Relaxed surfaces of ErCo3Si2 (Imma)

Miller indices refer to the conventional cell with roughly a = 6.8 Å, b = 9.1 Å, c = 5.2 Å. A slab's termination, or an adsorbate's site, needn't be the most stable one. Unless it was free, the lattice is the bulk crystal's, which may come from another functional.

A (101) slab (36 Co, 12 Er and 24 Si atoms), relaxed in r2SCAN:
72
Lattice="6.1801 0 0 0.5747 12.3469 0 0 0 27.6331" pbc="T T F"
Co 3.349 6.22 7.985
Si 3.352 4.006 8.42
Si 5.554 6.092 8.412
Si 5.816 12.269 8.446
Si 3.649 10.197 8.456
Er 0.887 2.319 8.807
Co 4.446 8.101 8.839
Er 1.26 8.378 8.8
Co 4.317 1.958 8.861
Co 1.392 5.182 8.85
Co 1.662 11.215 8.852
Co 5.229 4.241 9.74
Co 5.538 10.382 9.702
Er 3.001 0.101 10.549
Co 5.938 0.286 10.591
Co 2.968 3.334 10.592
Er 3.315 6.232 10.626
Co 6.208 6.442 10.617
Co 3.257 9.537 10.615
Si 4.976 2.303 10.939
Si 0.997 4.398 10.918
Si 5.237 8.458 10.905
Si 1.29 10.594 10.928
Co 0.925 2.271 11.746
Co 1.181 8.471 11.729
Si 0.856 0.152 12.595
Si 3.048 2.237 12.593
Si 1.141 6.34 12.6
Si 3.311 8.415 12.6
Co 5.05 1.188 12.907
Co 2.104 4.278 12.901
Er 5.026 4.455 12.943
Co 5.32 7.361 12.902
Co 2.386 10.455 12.908
Er 5.28 10.645 12.908
Co 2.776 0.329 13.817
Co 3.064 6.502 13.817
Er 0.848 2.359 14.725
Co 3.742 2.549 14.726
Co 0.807 5.643 14.732
Er 1.101 8.549 14.69
Co 4.023 8.726 14.732
Co 1.078 11.816 14.726
Si 4.697 0.505 15.038
Si 2.817 4.589 15.033
Si 4.987 6.664 15.034
Si 3.079 10.767 15.04
Co 4.947 4.533 15.905
Co 5.202 10.733 15.887
Si 4.837 2.41 16.705
Si 0.891 4.546 16.728
Si 5.131 8.606 16.715
Si 1.151 10.701 16.695
Co 5.795 0.372 17.042
Co 2.871 3.467 17.018
Co 6.1 6.562 17.016
Er 2.813 6.772 17.007
Co 3.16 9.67 17.041
Er 2.552 0.556 17.084
Co 0.59 2.622 17.932
Co 0.898 8.763 17.893
Co 4.465 1.789 18.781
Er 4.868 4.626 18.833
Co 1.681 4.903 18.794
Co 4.736 7.822 18.783
Er 5.24 10.685 18.827
Co 1.81 11.046 18.772
Si 0.311 0.735 19.187
Si 2.479 2.807 19.178
Si 0.573 6.912 19.221
Si 2.775 8.998 19.214
Co 2.779 6.784 19.648

A (101) slab (18 Co, 6 Er and 12 Si atoms), relaxed in r2SCAN with the first 12 atoms held:
36
Lattice="6.1801 0 0 -0.2873 6.1734 0 0 0 26.7985" pbc="T T F"
Co 3.863 0.81 11.758
Si 5.995 0.843 12.592
Si 3.797 2.941 12.592
Co 1.81 1.896 12.905
Er 1.483 4.79 12.932
Co 4.756 4.982 12.905
Co 5.723 2.758 13.817
Co 0.51 0.534 14.728
Er 3.783 0.726 14.701
Co 3.456 3.621 14.728
Si 1.469 2.575 15.041
Si 5.451 4.674 15.041
Co 5.992 3.04 7.981
Si 2.017 3.149 8.415
Si -0.182 5.248 8.415
Er 3.897 0.846 8.795
Co 0.922 1.14 8.845
Co 4.042 4.06 8.845
Co 1.703 5.021 9.715
Co 2.689 2.811 10.612
Er 5.969 3.016 10.619
Co 5.629 5.903 10.612
Si 1.746 0.781 10.906
Si 3.645 4.867 10.906
Co 1.407 4.711 15.9
Si 1.609 0.667 16.7
Si 3.538 4.725 16.7
Co 2.566 2.708 17.034
Co 5.532 5.776 17.034
Er 5.493 2.517 17.077
Co 3.544 0.476 17.932
Co 1.225 1.292 18.776
Co 4.18 4.371 18.776
Er 1.399 4.703 18.814
Si 5.43 0.259 19.185
Si 3.24 2.349 19.185

A (011) slab (36 Co, 12 Er and 24 Si atoms), relaxed in r2SCAN:
72
Lattice="6.7804 0 0 0 10.3345 0 0 0 28.732" pbc="T T F"
Co 1.833 10.322 7.727
Co 4.947 10.322 7.727
Er 3.39 7.989 8.042
Er 0 2.408 8.068
Si 0 10.004 8.946
Si 3.39 0.372 9.184
Si 3.39 4.836 9.186
Si 0 5.505 9.267
Co 1.938 6.453 9.847
Co 4.842 6.453 9.847
Co 1.482 1.285 9.922
Co 5.298 1.285 9.922
Co 1.47 3.91 9.865
Co 5.31 3.91 9.865
Co 1.85 9.085 9.926
Co 4.93 9.085 9.926
Si 3.39 2.604 10.307
Si 0 7.728 10.274
Si 3.39 7.799 10.947
Si 0 2.612 10.979
Er 0 10.227 11.982
Co 1.926 2.606 12.123
Co 4.854 2.606 12.123
Er 3.39 5.085 12.068
Co 1.467 7.744 12.101
Co 5.313 7.744 12.101
Er 3.39 0.139 12.212
Er 0 5.288 12.263
Si 0 2.51 13.421
Si 3.39 7.684 13.399
Si 3.39 2.744 13.832
Si 0 7.909 13.792
Co 1.695 1.315 14.366
Co 5.085 1.315 14.366
Co 1.506 3.901 14.377
Co 5.274 3.901 14.377
Co 1.695 6.483 14.366
Co 5.085 6.483 14.366
Co 1.884 9.065 14.355
Co 4.896 9.065 14.355
Si 3.39 5.057 14.94
Si 0 10.221 14.9
Si 3.39 0.121 15.311
Si 0 5.281 15.333
Er 0 2.492 16.52
Er 3.39 7.678 16.469
Co 1.464 0.024 16.61
Co 5.317 0.024 16.61
Co 1.923 5.221 16.631
Co 4.857 5.221 16.631
Er 0 7.881 16.664
Er 3.39 2.739 16.75
Si 3.39 0.019 17.753
Si 0 5.166 17.785
Si 0 0.027 18.425
Si 3.39 5.238 18.458
Co 1.908 1.345 18.81
Co 4.873 1.345 18.81
Co 1.54 3.88 18.806
Co 5.24 3.88 18.806
Co 1.452 6.513 18.885
Co 5.329 6.513 18.885
Co 1.92 9.055 18.867
Co 4.861 9.055 18.867
Si 0 2.259 19.548
Si 3.39 7.461 19.465
Si 0 8.129 19.546
Si 3.39 2.962 19.786
Er 3.39 0.222 20.664
Er 0 4.977 20.69
Co 1.557 2.644 21.005
Co 5.223 2.644 21.005

A (010) slab (18 Co, 6 Er and 12 Si atoms), relaxed in r2SCAN with the first 12 atoms held:
36
Lattice="5.1829 0 0 0 6.7804 0 0 0 27.1718" pbc="T T F"
Si 1.051 0 12.11
Si 1.541 3.39 12.11
Co 2.591 1.501 12.826
Co 0 1.89 12.826
Co 0 4.891 12.826
Co 2.591 5.28 12.826
Si 4.132 0 13.542
Si 3.642 3.39 13.542
Er 1.479 0 15.061
Co 3.887 1.695 15.061
Er 1.113 3.39 15.061
Co 3.887 5.085 15.061
Si 4.2 0 7.767
Si 3.574 3.39 7.767
Co 2.635 1.463 8.402
Co 5.139 1.927 8.402
Co 5.139 4.853 8.402
Co 2.635 5.317 8.402
Si 1.055 0 8.982
Si 1.537 3.39 8.982
Er 3.705 0 10.627
Co 1.296 1.695 10.577
Er 4.069 3.39 10.627
Co 1.296 5.085 10.577
Si 4.135 0 16.569
Si 3.639 3.39 16.569
Co 2.592 1.499 17.287
Co 5.182 1.891 17.287
Co 5.182 4.889 17.287
Co 2.592 5.281 17.287
Si 1.041 0 18.064
Si 1.551 3.39 18.064
Er 3.647 0 19.432
Er 4.127 3.39 19.432
Co 1.296 1.695 19.501
Co 1.296 5.085 19.501

A (110) slab (24 Co, 8 Er and 16 Si atoms), relaxed in r2SCAN:
48
Lattice="5.1829 0 0 0 11.2211 0 0 0 26.0851" pbc="T T F"
Si 1.157 7.536 7.985
Co 1.204 9.746 7.951
Si 3.792 1.999 8.093
Co 0.093 0.579 8.918
Er 3.797 8.942 8.882
Er 1.195 3.283 9.006
Co 2.507 0.514 9.105
Co 2.676 6.251 9.058
Co 5.123 6.122 9.211
Si 3.75 4.43 9.781
Si 1.121 10.164 10.037
Co 1.359 7.966 10.25
Co 3.904 2.265 10.377
Si 4.056 0.004 10.709
Si 1.45 5.745 10.847
Co 0.007 4.158 11.528
Co 2.624 9.718 11.616
Er 1.439 1.255 11.704
Er 4.019 6.889 11.675
Co 2.595 3.987 11.751
Co 0.003 9.555 11.86
Si 1.472 7.969 12.521
Si 4.087 2.502 12.637
Co 3.893 0.287 12.962
Co 1.29 5.767 13.123
Si 1.096 3.552 13.448
Si 3.711 9.306 13.564
Co 5.18 7.72 14.225
Co 2.588 2.067 14.334
Er 3.744 4.799 14.381
Er 1.164 10.386 14.41
Co 2.559 7.557 14.469
Co 5.176 1.896 14.557
Si 3.733 0.309 15.238
Si 1.127 6.05 15.376
Co 1.279 3.789 15.709
Co 3.824 9.309 15.835
Si 4.062 7.111 16.048
Si 1.433 1.624 16.304
Co 0.06 11.153 16.874
Co 2.676 5.54 16.98
Co 2.507 11.025 17.027
Er 3.988 2.771 17.079
Co 5.09 5.475 17.168
Er 1.386 8.333 17.203
Si 1.391 4.055 17.992
Co 3.979 7.529 18.134
Si 4.026 9.739 18.1

A (121) slab (48 Co, 16 Er and 32 Si atoms), relaxed in r2SCAN:
96
Lattice="6.1801 0 0 3.0879 16.7864 0 0 0 27.3948" pbc="T T F"
Co 2.686 10.358 7.823
Si 6.886 11.314 7.926
Si 2.124 2.921 8.09
Co 1.122 4.819 8.439
Co 5.716 13.105 8.463
Co 1.919 0.729 8.601
Er 4.284 5.133 8.584
Co 6.582 9.159 8.555
Er 2.736 13.372 8.593
Si 6.712 6.939 8.783
Si 5.143 15.261 8.761
Si 4.034 0.16 9.185
Si 2.503 8.598 9.163
Co 4.675 7.844 9.297
Co 3.108 16.188 9.304
Er 6.055 2.275 9.821
Er 4.563 10.693 9.817
Co 3.21 2.221 9.973
Co 2.425 6.481 9.999
Co 7.832 10.7 10.013
Co 7.039 14.84 10.003
Si 2.051 4.233 10.331
Si 6.666 12.637 10.393
Co 6.272 5.483 10.59
Co 4.708 13.88 10.602
Si 2.815 14.96 11.149
Si 4.384 6.58 11.151
Co 4.83 0.154 11.332
Co 4.086 4.338 11.312
Co 3.297 8.541 11.341
Er 6.616 8.505 11.449
Co 2.532 12.735 11.359
Er 1.968 0.075 11.454
Si 4.174 2.181 12.048
Si 2.637 10.568 12.042
Co 2.063 2.967 12.188
Co 6.701 11.345 12.228
Si 6.126 3.872 12.254
Si 4.591 12.269 12.267
Er 2.09 5.898 12.859
Er 6.722 14.292 12.883
Co 6.164 1.693 12.993
Co 4.614 10.081 13.014
Co 3.835 14.263 13.041
Co 5.382 5.859 13.05
Si 4.287 7.868 13.283
Si 8.917 16.267 13.264
Co 3.892 0.615 13.701
Co 2.341 8.997 13.694
Si 1.946 1.743 14.112
Si 6.584 10.131 14.131
Co 0.851 3.752 14.345
Co 6.249 7.918 14.402
Co 5.486 12.135 14.354
Co 4.707 16.317 14.38
Er 4.143 3.714 14.536
Er 2.598 12.106 14.512
Si 6.287 5.74 15.141
Si 4.729 14.129 15.127
Co 4.17 6.645 15.207
Co 8.8 15.053 15.167
Si 2.059 7.43 15.347
Si 6.684 15.829 15.353
Er 5.797 1.106 15.946
Er 4.265 9.537 15.941
Co 6.789 13.663 16.036
Co 2.936 1.071 16.054
Co 2.147 5.273 16.083
Co 7.583 9.457 16.063
Si 1.848 3.032 16.244
Si 6.506 11.438 16.245
Co 6.141 4.128 16.805
Co 4.613 12.517 16.793
Si 2.654 13.761 17.002
Si 4.182 5.379 17.064
Co 3.808 3.13 17.396
Co 3.023 7.39 17.422
Co 2.282 11.558 17.391
Co 7.669 15.698 17.382
Er 6.357 7.337 17.574
Er 4.757 15.705 17.578
Co 1.558 1.767 18.098
Co 6.212 10.209 18.091
Si 3.729 1.013 18.232
Si 2.198 9.451 18.21
Si 5.701 2.672 18.612
Si 4.178 11.136 18.634
Co 5.831 0.452 18.84
Er 1.949 4.479 18.811
Co 4.313 8.882 18.794
Er 6.584 13.026 18.802
Co 3.604 13.293 18.932
Co 5.11 4.793 18.956
Si 4.109 6.69 19.305
Si 8.614 15.083 19.469
Co 6.635 16.039 19.572

A (130) slab (48 Co, 16 Er and 32 Si atoms), relaxed in r2SCAN:
96
Lattice="10.3659 0 0 2.5915 11.1097 0 0 0 26.1935" pbc="T T F"
Co 9.043 7.302 7.79
Si 4.163 2.122 8.2
Si 9.309 2.114 8.247
Si 9.305 9.493 8.264
Co 7.718 0.446 8.445
Co 2.561 0.484 8.431
Er 11.325 5.847 8.432
Si 4.169 9.592 8.392
Co 5.31 0.211 8.525
Er 6.294 5.879 8.501
Co 0.098 0.201 8.563
Co 9.118 4.177 9.036
Co 3.957 4.137 9.079
Si 11.468 10.045 9.532
Si 6.313 10.065 9.522
Si 3.61 6.332 9.633
Co 2.647 8.415 9.567
Co 7.793 8.398 9.627
Er 1.453 2.668 9.731
Er 6.632 2.659 9.712
Si 8.821 6.344 9.723
Co 5.154 8.059 9.747
Co 10.366 8.083 9.761
Co 3.881 1.177 10.383
Co 9.055 1.151 10.403
Co 5.195 5.342 10.974
Co 10.384 5.323 10.993
Si 11.921 6.994 11.004
Er 8.92 10.694 11.016
Si 4.126 3.32 11.129
Si 9.305 3.315 11.1
Co 7.757 4.972 11.145
Si 6.718 7.017 11.089
Er 3.727 10.719 11.062
Co 2.591 4.972 11.162
Co 6.477 9.205 11.665
Co 11.665 9.164 11.682
Si 3.651 0.224 12.436
Si 8.833 0.215 12.447
Co 2.588 2.232 12.376
Co 7.771 2.232 12.371
Si 6.226 3.879 12.412
Er 4.062 7.588 12.376
Er 9.271 7.601 12.396
Co 5.183 1.878 12.518
Co 10.364 1.883 12.52
Si 1.059 3.892 12.451
Co 6.474 6.022 13.113
Co 11.666 6.076 13.08
Si 6.716 0.774 13.746
Si 6.715 8.206 13.742
Co 2.591 10.22 13.675
Co 7.776 10.215 13.673
Si 1.532 0.765 13.758
Er 3.713 4.51 13.818
Er 8.869 4.497 13.798
Si 11.914 8.219 13.781
Co 5.187 9.865 13.818
Co 10.37 9.866 13.823
Co 1.298 2.893 14.528
Co 6.475 2.934 14.512
Co 5.184 7.126 15.031
Co 10.383 7.126 15.049
Er 4.048 1.379 15.131
Si 11.422 5.081 15.104
Si 3.648 8.778 15.064
Si 8.836 8.783 15.094
Er 9.22 1.404 15.177
Si 6.219 5.104 15.19
Co 2.58 6.756 15.22
Co 7.756 6.775 15.2
Co 3.893 10.921 15.811
Co 9.085 10.947 15.79
Co 2.621 4.039 16.446
Co 7.774 4.015 16.433
Si 9.319 5.754 16.47
Er 6.322 9.43 16.463
Er 11.508 9.439 16.482
Co 5.127 3.683 16.627
Co 10.348 3.7 16.567
Si 4.165 5.765 16.561
Si 1.462 2.033 16.672
Si 6.672 2.053 16.661
Co 3.817 7.961 17.114
Co 9.022 7.921 17.158
Co 5.085 0.788 17.63
Co 7.83 0.542 17.748
Co 10.239 0.778 17.669
Er 1.481 6.219 17.693
Co 2.622 0.504 17.762
Si 3.605 2.506 17.802
Er 6.816 6.251 17.761
Si 8.835 2.605 17.93
Si 8.831 9.984 17.946
Si 3.611 9.976 17.993
Co 9.097 4.796 18.403
